Relaxed structures from a DFT study of the aqueous equilibrium [Zn(C2H3N3)(H2O)5]²⁺ ⇌ [Zn(C2H2N3)(H2O)5]⁺ + H⁺; ligand, in any protonation state: 1,2,4-triazole

They can include metastable forms and fragments. Learned potentials proposed many of the starting structures.

A dissolved species (2 C, 13 H, 3 N, 5 O and 1 Zn atoms, charge +2, singlet), relaxed in B3LYP-D4 in a continuum of water:
24
pbc="F F F"
Zn 0.244 -0.761 -0.311
C -1.108 2.547 1.749
N -1.26 3.106 0.518
C -0.858 2.176 -0.376
N -0.479 1.101 0.282
N -0.635 1.331 1.625
H -1.349 3.052 2.683
H -0.854 2.305 -1.456
O -1.749 -1.54 -0.555
O 2.293 -0.08 -0.254
O 0.226 -0.313 -2.396
O 0.941 -2.729 -0.738
O 0.227 -1.273 1.794
H -1.608 4.043 0.308
H -2.406 -1.168 0.055
H -1.816 -2.503 -0.447
H 2.476 0.591 0.424
H 2.947 -0.781 -0.102
H 1.099 -0.295 -2.821
H -0.311 -0.919 -2.932
H 1.618 -2.787 -1.433
H 1.308 -3.212 0.021
H -0.043 -0.414 2.195
H 1.1 -1.476 2.166

A dissolved species (2 C, 11 H, 3 N, 4 O and 1 Zn atoms, charge +2, singlet), relaxed in B3LYP-D4 in a continuum of water:
21
pbc="F F F"
Zn -0.642 -0.359 0.575
C 1.488 1.505 -0.637
N 2.259 1.541 -1.743
C 1.952 0.428 -2.466
N 1.035 -0.266 -1.84
N 0.746 0.417 -0.686
H 1.488 2.253 0.153
H 2.411 0.174 -3.419
O -0.011 -1.696 2
O -0.835 -1.996 -0.796
O -0.547 1.241 1.962
O -2.647 0.036 0.39
H 2.937 2.264 -1.988
H -0.323 -2.61 1.897
H -0.171 -1.456 2.928
H -0.247 -1.725 -1.537
H -1.715 -2.129 -1.184
H 0.313 1.375 2.393
H -1.195 1.2 2.684
H -3.07 0.522 1.117
H -3.228 -0.719 0.195

A dissolved species (2 C, 13 H, 3 N, 5 O and 1 Zn atoms, charge +2, singlet), relaxed in B3LYP-D4 in a continuum of water:
24
pbc="F F F"
Zn -0.514 -0.613 0.286
C 1.638 2.86 -0.295
N 2.093 2.25 -1.424
C 1.506 1.034 -1.463
N 0.731 0.91 -0.406
N 0.811 2.062 0.335
H 1.93 3.861 0.018
H 1.657 0.29 -2.242
O -0.04 -1.976 -1.291
O -1.822 -2.028 1.191
O 1.078 -1.541 1.406
O -1.027 0.74 1.895
O -2.175 0.124 -0.871
H 2.748 2.634 -2.107
H -0.795 -2.288 -1.817
H 0.429 -2.778 -1.009
H -2.095 -2.758 0.611
H -2.647 -1.654 1.542
H 1.757 -0.931 1.736
H 0.782 -2.042 2.183
H -0.425 1.498 1.709
H -0.781 0.418 2.777
H -2.898 -0.511 -1.006
H -1.94 0.438 -1.76

A dissolved species (2 C, 13 H, 3 N, 5 O and 1 Zn atoms, charge +2, singlet), relaxed in B3LYP-D4 in a continuum of water:
24
pbc="F F F"
Zn -0.548 -0.263 0.257
C 1.469 0.863 -1.821
N 1.132 0.68 -0.509
C 2.128 1.247 0.171
N 3.006 1.739 -0.703
N 2.609 1.507 -1.974
H 0.86 0.514 -2.652
H 2.228 1.311 1.252
O 0.063 0.053 2.294
O -1.658 1.571 0.352
O -1.366 -0.683 -1.688
O -2.294 -1.219 1.072
O 0.452 -2.171 0.289
H 0.287 -0.76 2.775
H -2.692 -1.891 0.495
H -0.129 -2.949 0.277
H -2.623 1.466 0.368
H -2.267 -0.349 -1.83
H -1.407 -1.629 -1.907
H -0.591 0.509 2.848
H -1.477 2.199 -0.366
H 3.877 2.233 -0.504
H -2.155 -1.661 1.926
H 1.095 -2.317 -0.423

A dissolved species (2 C, 13 H, 3 N, 5 O and 1 Zn atoms, charge +2, singlet), relaxed in B3LYP-D4 in a continuum of water:
24
pbc="F F F"
Zn 0.086 -0.928 -0.123
C 0.457 1.971 1.045
N -0.006 3.214 0.783
C -0.845 3.095 -0.281
N -0.9 1.841 -0.66
N -0.077 1.136 0.181
H 1.154 1.718 1.842
H -1.379 3.928 -0.734
O -1.617 -1.411 1.111
O 1.784 -0.778 -1.446
O 1.364 -1.234 1.56
O -1.191 -0.616 -1.833
O 0.183 -3.024 -0.492
H 0.229 4.071 1.286
H -1.415 0.34 -1.742
H -1.412 -1.409 2.06
H -2.356 -0.788 1.011
H 2.587 -0.441 -1.015
H 1.631 -0.183 -2.198
H 1.816 -2.094 1.56
H 2.064 -0.574 1.694
H -2.036 -1.093 -1.811
H 0.55 -3.259 -1.36
H -0.671 -3.482 -0.438

A dissolved species with 12 outer waters (2 C, 37 H, 3 N, 17 O and 1 Zn atoms, charge +2, singlet), relaxed in B3LYP-D4 in a continuum of water:
60
pbc="F F F"
Zn -0.448 -0.035 0.655
C 1.311 1.163 -1.625
N 1.231 0.768 -0.328
C 2.432 1.056 0.178
N 3.187 1.6 -0.778
N 2.488 1.676 -1.932
H 0.497 1.079 -2.34
H 2.766 0.885 1.199
O 0.356 0.529 2.57
O -1.411 1.876 0.561
O -1.407 -0.528 -1.249
O -2.119 -0.898 1.629
O 0.552 -1.983 0.714
H 0.776 -0.254 2.985
H -2.623 -1.53 1.074
H -0.015 -2.713 0.362
H -2.17 1.998 1.185
H -1.649 0.305 -1.725
H -0.833 -1.062 -1.85
H -0.352 0.79 3.207
H -1.738 2.06 -0.347
H 4.174 1.938 -0.716
H -1.963 -1.328 2.503
H 1.346 -1.988 0.122
O -1.536 -1.819 4.141
H -1.95 -2.579 4.575
H -0.582 -2.043 4.019
O -3.303 2.19 2.495
H -2.829 1.709 3.214
H -4.115 1.683 2.345
O 5.803 2.516 -0.71
H 5.924 3.323 -0.184
H 6.438 1.883 -0.337
O 1.067 -2.035 3.376
H 1.855 -2.501 3.692
H 0.996 -2.21 2.405
O -2.059 1.947 -2.147
H -1.494 2.411 -2.819
H -2.975 2.096 -2.426
O 2.524 -2.202 -1.18
H 3.051 -1.416 -1.387
H 1.804 -2.216 -1.852
O -0.6 3.259 -4.041
H -0.904 2.992 -4.921
H 0.388 3.254 -4.1
O -0.955 -3.876 -0.573
H -0.972 -4.826 -0.382
H -1.886 -3.556 -0.518
O -3.213 -2.376 -0.425
H -2.749 -1.655 -0.915
H -4.113 -2.426 -0.781
O -1.717 0.908 4.352
H -1.568 1.283 5.233
H -1.764 -0.07 4.472
O 2.163 3.325 -4.174
H 2.457 2.739 -3.435
H 2.512 2.914 -4.98
O 0.153 -2.351 -2.576
H -0.233 -3.065 -2.015
H -0.003 -2.616 -3.495

A dissolved species with 12 outer waters (2 C, 37 H, 3 N, 17 O and 1 Zn atoms, charge +2, singlet), relaxed in B3LYP-D4 in a continuum of water:
60
pbc="F F F"
Zn -0.103 -0.467 -0.006
C 2.433 2.793 -0.862
N 2.028 2.522 -2.129
C 1.214 1.448 -2.032
N 1.125 1.083 -0.77
N 1.895 1.935 -0.025
H 3.108 3.604 -0.596
H 0.716 0.97 -2.871
O 0.472 -1.702 -1.637
O -1.447 -1.989 0.826
O 1.452 -1.349 1.209
O -0.899 0.749 1.535
O -1.832 0.149 -1.208
H 2.293 3.033 -3.002
H -0.289 -1.989 -2.192
H 0.983 -2.496 -1.362
H -1.683 -2.733 0.222
H -2.304 -1.528 0.965
H 2.011 -0.646 1.632
H 1.018 -1.808 1.97
H -0.872 1.709 1.322
H -0.478 0.649 2.423
H -1.957 -0.446 -1.979
H -1.819 1.089 -1.529
O -0.085 -2.35 3.254
H -0.054 -1.45 3.644
H -0.756 -2.296 2.542
O -2.573 -3.8 -0.915
H -3.515 -3.626 -0.654
H -2.472 -4.762 -0.963
O -5.041 -2.922 -0.23
H -5.446 -3.333 0.55
H -4.716 -2.044 0.08
O -0.786 3.388 0.748
H -1.22 4.08 1.271
H 0.16 3.609 0.764
O 0.408 0.351 3.897
H 0.277 0.947 4.648
H 1.29 0.575 3.508
O -3.827 -0.572 0.528
H -3.234 -0.152 -0.14
H -4.158 0.145 1.089
O 2.203 -3.452 -0.431
H 1.855 -4.268 -0.04
H 2.093 -2.768 0.268
O 2.777 3.909 -4.411
H 3.2 3.353 -5.086
H 2.041 4.339 -4.875
O 2.611 0.783 2.385
H 2.409 1.35 1.596
H 3.573 0.879 2.577
O 5.297 0.978 2.994
H 5.545 1.839 3.368
H 5.877 0.873 2.224
O -1.92 -2.058 -2.883
H -2.252 -2.784 -2.298
H -2.128 -2.314 -3.794
O -1.837 2.787 -1.754
H -1.43 3.097 -0.913
H -1.236 3.087 -2.452

A dissolved species (2 C, 10 H, 3 N, 4 O and 1 Zn atoms, charge +1, singlet), relaxed in B3LYP-D4 in a continuum of water:
20
pbc="F F F"
Zn -0.389 -0.491 0.315
C 1.411 2.717 -1.324
N 2.4 1.882 -1.724
C 1.986 0.696 -1.257
N 0.818 0.793 -0.61
N 0.442 2.107 -0.652
H 1.399 3.789 -1.525
H 2.517 -0.249 -1.376
O -0.388 -0.841 2.345
O 0.87 -2.204 0.12
O -1.913 -1.456 -0.683
O -1.729 1.196 0.618
H -0.243 -1.758 2.634
H -1.166 -0.525 2.834
H 1.243 -2.335 -0.767
H 0.476 -3.058 0.363
H -2.813 -1.174 -0.449
H -1.915 -2.426 -0.639
H -1.125 1.889 0.234
H -1.881 1.448 1.542

A dissolved species (2 C, 8 H, 3 N, 3 O and 1 Zn atoms, charge +1, singlet), relaxed in B3LYP-D4 in a continuum of water:
17
pbc="F F F"
Zn -0.596 -0.816 0.666
C 0.886 1.271 -0.925
N -0.181 0.952 -0.188
C -0.922 2.101 -0.136
N -0.366 3.093 -0.799
N 0.77 2.548 -1.286
H 1.715 0.62 -1.194
H -1.868 2.185 0.395
O 1.218 -1.296 1.558
O -2.102 -1.042 1.773
O -0.558 -2.121 -0.955
H 1.993 -1.272 0.971
H 0.293 -2.192 -1.42
H -2.127 -1.933 2.15
H 1.419 3.096 -1.853
H 1.252 -2.16 2.002
H -0.826 -3.035 -0.762

A dissolved species (2 C, 12 H, 3 N, 5 O and 1 Zn atoms, charge +1, singlet), relaxed in B3LYP-D4 in a continuum of water:
23
pbc="F F F"
Zn -0.066 0.406 0.877
C -0.573 -1.53 -1.513
N 0.199 -0.557 -0.946
C 1.175 -0.354 -1.83
N 0.982 -1.172 -2.866
N -0.123 -1.928 -2.686
H -1.467 -1.939 -1.046
H 2 0.351 -1.746
O 2.119 0.095 1.242
O -2.237 0.594 0.343
O -0.496 -1.616 1.782
O -0.192 1.316 2.591
O 0.415 2.32 -0.229
H -2.719 1.165 0.964
H -1.065 1.72 2.696
H 2.422 -0.811 1.072
H -0.109 2.457 -1.035
H -1.22 -2.108 1.362
H 1.552 -1.261 -3.708
H -2.384 0.995 -0.529
H 0.214 3.085 0.333
H -0.779 -1.496 2.703
H 2.353 0.268 2.168

A dissolved species (2 C, 10 H, 3 N, 4 O and 1 Zn atoms, charge +1, singlet), relaxed in B3LYP-D4 in a continuum of water:
20
pbc="F F F"
Zn -0.594 -0.383 -0.961
C 0.421 1.208 2.686
N 1.227 0.115 2.786
C 1.057 -0.591 1.647
N 0.188 0.046 0.889
N -0.217 1.182 1.542
H 0.336 1.976 3.452
H 1.558 -1.526 1.41
O -2.047 -1.502 -1.499
O -1.695 1.553 -0.732
O 0.855 -2.022 -1.204
O 0.543 0.675 -2.379
H 1.837 -0.129 3.568
H -2.873 -0.999 -1.512
H -1.416 1.796 0.181
H -2.656 1.426 -0.686
H 1.787 -1.761 -1.28
H 0.679 -2.564 -1.99
H 0.953 0.128 -3.069
H 0.058 1.373 -2.849

A dissolved species (2 C, 10 H, 3 N, 4 O and 1 Zn atoms, charge +1, singlet), relaxed in B3LYP-D4 in a continuum of water:
20
pbc="F F F"
Zn -0.246 -0.648 -0.11
C 0.488 2.262 -0.826
N 0.8 3.409 -0.209
C 0.743 3.064 1.1
N 0.418 1.791 1.298
N 0.253 1.273 0.044
H 0.425 2.124 -1.906
H 0.941 3.752 1.923
O -0.254 -0.735 -2.241
O -2.186 -1.332 -0.156
O 1.173 -2.145 -0.035
O -0.361 -0.65 2.063
H 0.576 -0.451 -2.659
H -0.456 -1.601 -2.632
H -2.466 -1.854 0.614
H -2.456 -1.842 -0.939
H 1.163 -2.713 0.754
H 1.203 -2.747 -0.798
H -0.024 0.278 2.194
H 0.265 -1.235 2.518

A dissolved species (2 C, 8 H, 3 N, 3 O and 1 Zn atoms, charge +1, singlet), relaxed in B3LYP-D4 in a continuum of water:
17
pbc="F F F"
Zn 0.58 -0.314 0.67
C -1.893 1.097 -2.092
N -2.667 -0.002 -1.918
C -2.001 -0.685 -0.979
N -0.886 -0.048 -0.599
N -0.812 1.113 -1.321
H -2.122 1.9 -2.794
H -2.305 -1.644 -0.558
O 1.901 -1.816 0.493
O 1.405 1.512 0.195
O 0.214 -0.428 2.645
H 2.641 -1.826 1.125
H 2.294 -1.949 -0.387
H 0.784 1.763 -0.541
H 2.302 1.512 -0.179
H -0.421 0.218 2.999
H 0.985 -0.402 3.238

A dissolved species (2 C, 12 H, 3 N, 5 O and 1 Zn atoms, charge +1, singlet), relaxed in B3LYP-D4 in a continuum of water:
23
pbc="F F F"
Zn 0.296 0.311 -0.494
C -1.679 -1.19 2.733
N -2.583 -1.719 1.874
C -2.107 -1.331 0.679
N -0.987 -0.613 0.792
N -0.705 -0.519 2.125
H -1.732 -1.295 3.817
H -2.565 -1.564 -0.283
O 1.761 1.372 -1.644
O -0.836 2.159 -0.558
O 1.353 0.976 1.311
O -0.686 -0.244 -2.322
O 1.558 -1.449 -0.743
H 2.572 1.58 -1.152
H 2.058 0.905 -2.442
H -1.367 2.317 0.24
H -0.293 2.957 -0.665
H 2.236 0.589 1.409
H 0.766 0.484 1.951
H -0.195 -0.889 -2.857
H -0.877 0.496 -2.921
H 1.507 -2.07 0.002
H 2.504 -1.262 -0.855

A dissolved species (2 C, 10 H, 3 N, 4 O and 1 Zn atoms, charge +1, singlet), relaxed in B3LYP-D4 in a continuum of water:
20
pbc="F F F"
Zn 0.657 0.996 0.519
C -1.397 -2.117 -1.111
N -2.14 -1.165 -1.74
C -1.635 0.028 -1.357
N -0.632 -0.191 -0.534
N -0.476 -1.545 -0.374
H -1.561 -3.188 -1.217
H -2.005 0.998 -1.682
O 1.099 2.823 0.792
O -0.765 0.896 2.25
O 2.112 0.906 -1.162
O 1.589 -0.729 1.349
H -1.015 -0.011 2.494
H 2.511 -0.846 1.069
H 0.569 3.198 1.509
H 2.415 0.012 -1.389
H -0.407 1.284 3.064
H 2.923 1.416 -1.006
H 1.085 -1.446 0.902
H -2.924 -1.32 -2.376

A dissolved species (2 C, 12 H, 3 N, 5 O and 1 Zn atoms, charge +1, singlet), relaxed in B3LYP-D4 in a continuum of water:
23
pbc="F F F"
Zn -0.362 0.38 0.459
C 1.017 -1.334 -3.045
N 1.844 -2.135 -2.369
C 1.624 -1.804 -1.074
N 0.715 -0.849 -0.933
N 0.338 -0.559 -2.194
H 0.889 -1.289 -4.125
H 2.129 -2.259 -0.223
O -1.83 -1.204 0.873
O -1.388 1.113 -1.084
O 1.311 1.819 0.501
O 0.709 -0.54 2.112
O -1.273 1.691 1.96
H 1.328 0.07 2.545
H -2.624 -1.09 0.325
H -1.242 1.343 2.866
H 1.751 1.912 -0.359
H -1.35 2.079 -1.102
H -0.395 0.182 -2.272
H 0.151 -0.886 2.827
H -2.213 1.862 1.786
H -2.159 -1.221 1.786
H 1.031 2.718 0.739

A dissolved species (2 C, 12 H, 3 N, 5 O and 1 Zn atoms, charge +1, singlet), relaxed in B3LYP-D4 in a continuum of water:
23
pbc="F F F"
Zn 0.462 -0.007 0.463
C -2.115 -0.164 -2.683
N -2.851 -1.054 -1.977
C -2.154 -1.162 -0.833
N -1.063 -0.391 -0.833
N -1.035 0.26 -2.033
H -2.37 0.182 -3.685
H -2.427 -1.797 0.01
O -0.187 -1.294 2.056
O -0.586 1.622 1.454
O 1.687 -1.661 -0.226
O 1.252 1.288 -1.123
O 2.174 0.518 1.643
H -0.544 -0.827 2.829
H 0.502 -1.882 2.406
H -0.013 2.334 1.782
H -1.237 2.061 0.883
H 2.641 -1.481 -0.225
H 1.48 -1.946 -1.131
H 0.484 1.151 -1.746
H 1.243 2.231 -0.895
H 2.68 1.269 1.294
H 1.977 0.748 2.566

A dissolved species with 12 outer waters (2 C, 36 H, 3 N, 17 O and 1 Zn atoms, charge +1, singlet), relaxed in B3LYP-D4 in a continuum of water:
59
pbc="F F F"
Zn 0.263 -0.136 0.349
C -2.12 -0.587 -2.994
N -2.537 -1.733 -2.414
C -1.898 -1.718 -1.229
N -1.141 -0.634 -1.084
N -1.281 0.104 -2.228
H -2.434 -0.25 -3.983
H -1.972 -2.497 -0.473
O -0.518 -1.384 1.869
O -0.916 1.625 0.903
O 1.589 -1.833 -0.104
O 1.292 0.933 -1.369
O 1.826 0.577 1.573
H -0.962 -0.968 2.655
H 0.209 -1.936 2.237
H -0.496 2.268 1.525
H -1.142 2.143 0.093
H 2.361 -1.539 -0.642
H 1.188 -2.607 -0.581
H 0.619 0.772 -2.062
H 1.368 1.915 -1.329
H 2.117 1.488 1.329
H 1.531 0.658 2.511
O 0.787 1.136 4.095
H 0.605 2.05 3.768
H 1.34 1.238 4.884
O -1.643 -0.212 4.033
H -2.279 0.362 3.548
H -0.846 0.343 4.185
O 3.515 -0.645 -1.664
H 4.257 -0.299 -1.145
H 2.835 0.068 -1.65
O 2.432 3.22 1.016
H 2.064 3.49 0.142
H 3.306 3.631 1.088
O 1.153 3.691 -1.348
H 1.487 4.126 -2.147
H 0.183 3.555 -1.484
O -0.312 -4.305 -3.79
H -1.301 -4.259 -3.818
H -0.012 -3.573 -4.349
O -3.269 1.184 2.281
H -3.615 2.054 2.531
H -2.478 1.374 1.722
O 0.289 3.369 2.653
H -0.078 4.244 2.847
H 1.122 3.514 2.14
O -3.046 -4.098 -3.662
H -3.5 -3.946 -4.504
H -2.993 -3.198 -3.221
O 0.545 -4.06 -1.203
H 0.243 -4.121 -2.145
H 1.184 -4.78 -1.096
O 1.781 -2.837 2.442
H 2.385 -2.326 3.002
H 1.944 -2.512 1.526
O -1.399 2.788 -1.525
H -2.246 3.192 -1.764
H -1.386 1.883 -1.941

A dissolved species with 12 outer waters (2 C, 34 H, 3 N, 16 O and 1 Zn atoms, charge +1, singlet), relaxed in B3LYP-D4 in a continuum of water:
56
pbc="F F F"
Zn -0.964 0.335 -0.366
C 0.8 4.014 -0.403
N 1.64 3.466 -1.311
C 1.135 2.233 -1.477
N 0.056 2.032 -0.721
N -0.167 3.186 -0.022
H 0.9 5.025 -0.007
H 1.55 1.474 -2.138
O -0.579 -0.214 1.573
O 0.505 -0.827 -1.298
O -2.37 -0.867 -1.21
O -2.642 1.706 0.324
H -0.464 -1.192 1.735
H -1.238 0.14 2.221
H 0.391 -1.78 -1.522
H 1.401 -0.747 -0.875
H -3.266 -0.446 -1.26
H -2.467 -1.701 -0.677
H -2.207 2.579 0.278
H -2.774 1.544 1.287
O -0.21 -2.836 1.798
H 0.657 -3.03 1.339
H -0.157 -3.245 2.675
O -1.735 -4.947 -1.643
H -2.334 -4.87 -2.402
H -2.114 -4.35 -0.953
O 2.876 -0.605 -0.032
H 3.532 -0.117 -0.588
H 2.632 0.002 0.708
O 2.046 -3.264 0.407
H 1.599 -3.443 -0.451
H 2.45 -2.377 0.286
O 4.687 0.738 -1.62
H 4.561 1.717 -1.708
H 4.639 0.398 -2.526
O 4.337 3.465 -1.784
H 3.352 3.592 -1.666
H 4.539 3.818 -2.664
O -0.752 3.39 2.752
H -0.603 3.332 1.773
H -1.175 4.251 2.89
O -2.447 -3.124 0.266
H -1.663 -3.078 0.87
H -3.219 -3.243 0.839
O -2.338 1.233 2.994
H -2.86 1.132 3.803
H -1.802 2.066 3.085
O -4.608 0.671 -1.291
H -4.094 1.226 -0.662
H -5.391 0.382 -0.798
O 0.54 -3.493 -1.926
H -0.276 -4.059 -1.892
H 0.959 -3.678 -2.78
O 1.901 0.996 1.974
H 2.229 0.79 2.862
H 1.002 0.599 1.934
